Relaxed crystal structures

Cr3Te2Se2 (C2/m), relaxed in PBE:
{"group": "I2/m", "cell": {"a": 6.513, "b": 3.819, "c": 11.989, "beta": 89.14}, "sites": [["Cr", "2a", 0, 0, 0], ["Cr", "4i", 0.9414, 0, 0.2582], ["Te", "4i", 0.3304, 0, 0.3648], ["Se", "4i", 0.3298, 0, 0.8819]]}
